Relaxed point defects in GaAlTe2 (P63mc)

Each is one defect in a periodic cell, named by the atoms that it adds and removes. Nearby atoms may have rearranged, and its site needn't be the most stable one. Unless it was free, the lattice is the bulk crystal's, which may come from another functional.

One Al vacancy (Al17Ga18Te36), relaxed in r2SCAN+rVV10:
71
Lattice="-12.2154 0 0 6.1077 -10.5789 0 0 0 17.1599" pbc="T T T"
Te -0.203 -9.457 1.744
Te 3.876 -9.516 1.651
Te -4.22 -2.5 1.744
Te -2.121 -5.926 1.844
Te 1.991 -5.852 1.751
Te -8.204 -2.385 1.828
Te -0.001 -2.402 1.751
Te -4.291 -9.406 2.125
Te -6.22 -6.065 2.125
Ga 1.859 -8.251 2.907
Ga -2.144 -1.317 2.907
Ga -0.055 -4.734 3.052
Ga -6.16 -1.205 3.064
Ga -2.103 -8.234 3.202
Ga -4.111 -4.757 3.202
Ga -8.258 -4.696 3.183
Ga -10.232 -1.277 3.183
Ga -6.52 -8.466 3.264
Al 2.144 -8.194 5.362
Al -1.953 -1.099 5.362
Al 0.032 -4.683 5.546
Al -6.068 -1.152 5.564
Al -1.999 -8.254 5.689
Al -8.023 -4.683 5.666
Al -4.076 -4.657 5.689
Al -10.103 -1.08 5.666
Te 4.645 -9.072 5.789
Te 2.078 -5.904 6.745
Te -0.003 -2.301 6.745
Te -4.022 -9.353 6.818
Te 0.204 -9.369 6.76
Te -6.039 -5.859 6.818
Te -1.974 -5.841 6.831
Te -8.08 -2.314 6.847
Te -3.94 -2.191 6.76
Te -6.096 -8.221 10.333
Te -2.013 -8.213 10.346
Te -8.122 -4.688 10.348
Te -4.048 -4.689 10.346
Te -10.157 -1.163 10.348
Te 2.068 -8.217 10.365
Te 0.027 -4.686 10.361
Te -6.086 -1.163 10.359
Te -2.01 -1.153 10.365
Ga -4.058 -9.386 11.607
Ga 0.019 -9.387 11.618
Ga 4.104 -9.385 11.644
Ga -6.086 -5.874 11.607
Ga -2.015 -5.865 11.616
Ga 2.065 -5.86 11.625
Ga -8.126 -2.341 11.62
Ga -4.048 -2.342 11.618
Ga 0.029 -2.334 11.625
Al -4.066 -9.39 14.094
Al 0.009 -9.393 14.103
Al 4.094 -9.391 14.125
Al -6.094 -5.879 14.094
Al -2.021 -5.868 14.101
Al 2.055 -5.863 14.11
Al -8.131 -2.343 14.109
Al -4.058 -2.348 14.103
Al 0.022 -2.341 14.11
Te -6.087 -8.216 15.383
Te -2.03 -8.219 15.358
Te 2.042 -8.216 15.363
Te -8.119 -4.695 15.369
Te -4.061 -4.701 15.358
Te 0.013 -4.694 15.364
Te -10.161 -1.157 15.369
Te -6.092 -1.166 15.361
Te -2.022 -1.176 15.363
